Trigonal Zr3NbAl2C2 from first principles

This crystal was modelled from Zr3NbAl2C2 (P3m1; itself a constructed crystal) by rearranging the Zr and Nb atoms into a pattern of space group P-3m1.

How was it computed?
The geometry is from r2SCAN (VASP, 520 eV cutoff) under symmetry constraints. Single-point runs followed with PBEsol+SOC (GPAW). Values from PBEsol (VASP) follow a separate relaxation.

Computing times, on virtual CPUs of a shared AMD EPYC server
Method | k-points | One run
r2SCAN (VASP) | 12×12×1 | not given
r2SCAN (GPAW) | 12×12×1 | 27 min on 8 CPUs
PBEsol (VASP) | 12×12×1 | not given
PBEsol+SOC (GPAW) | 12×12×1 | 6.8 min on 4 CPUs
MS0 (VASP) | 12×12×1 | not given
TPSS (VASP) | 12×12×1 | not given
PBEsol+DMFT (w2dynamics) | 12×12×1 | not given
One run is the wall time to compute the 16-atom cell from scratch, at fixed geometry with those k-points, plus any analysis of its bands, orbitals and charges, which differs between methods. DMFT's k-points and times are for primitive cells, which can have fewer atoms, and one run covers its bands and all the iterations of its loop.

The formation energy's elemental references include diamond-cubic C. The density of states is a broadened average over interpolated bands, and can be 20% or more from the value at the Fermi level itself. The k-mesh alone can make changes of about 3% in the density of states, so its trend here is hardly resolved.

Where are the atoms?
The crystal is trigonal (P-3m1). Its primitive cell in POSCAR format:
Zr3NbAl2C2
1.0
-1.63 2.8232 0
-1.63 -2.8232 0
0 0 28.8067
C Al Zr Nb
4 4 6 2
Direct
0.6667 0.3333 0.2161
0.6667 0.3333 0.7052
0.6667 0.3333 0.4606
0.6667 0.3333 0.9606
0 0 0.3336
0 0 0.8334
0.3333 0.6667 0.0879
0.3333 0.6667 0.5877
0 0 0.0052
0 0 0.5054
0 0 0.1705
0.3333 0.6667 0.7508
0.3333 0.6667 0.4159
0.3333 0.6667 0.916
0 0 0.6644
0.3333 0.6667 0.2569

What does the calculation predict?
Property | r2SCAN | PBEsol | PBEsol+SOC
Formation energy (eV/atom) | −0.735 | −0.678 | n/a
Volume per atom (Å³) | 16.57 | 16.24 | n/a
Density of states within 0.4 eV of E_F (states/eV per atom) | 0.35 | 0.40 | 0.41

It has no band gap in r2SCAN, and the states at the Fermi level are mainly Zr d and Nb d. Dynamical mean-field theory (PBEsol+DMFT in w2dynamics; U = 3 eV and J = 0.48 eV on Nb d) describes the paramagnet at 600 K. Such results depend on U and J. The paramagnet is a Fermi liquid. It has a mass enhancement of 1.0 and no large unscreened d moment.

What is known of its stability?
At 0 K, the machine-learned potential MACE-MPA-0 finds no imaginary vibration in a supercell of 64 atoms.